Relaxed structures from a DFT study of gaseous B(OiPr); name: isopropoxoboron

They can include metastable forms and fragments. An ion may have rearranged or come apart. Learned potentials proposed many of the starting structures.

The neutral form of B(OiPr) (1 B, 3 C, 7 H and 1 O atoms, singlet), relaxed in ωB97X-D3(BJ):
12
pbc="F F F"
B -1.733 1.256 1.464
C 0.502 -0.995 0.75
C -0.404 -0.236 -0.2
C 0.318 0.823 -1.011
O -1.464 0.392 0.557
H 1.256 -1.542 0.178
H -0.071 -1.709 1.344
H 1.009 -0.303 1.426
H -0.919 -0.932 -0.865
H 0.824 1.529 -0.349
H -0.382 1.372 -1.642
H 1.065 0.346 -1.651

The cation of B(OiPr) (1 B, 3 C, 7 H and 1 O atoms, charge +1, doublet), relaxed in ωB97X-D3(BJ):
12
pbc="F F F"
B 1.183 1.584 -1.995
C -0.126 0.741 1.141
C -0.38 0.113 -0.197
C 0.05 -1.312 -0.381
O 0.491 0.953 -1.229
H 0.908 0.599 1.459
H -0.386 1.799 1.152
H -0.776 0.229 1.857
H -1.371 0.323 -0.595
H -0.591 -1.92 0.263
H -0.088 -1.651 -1.407
H 1.085 -1.46 -0.068
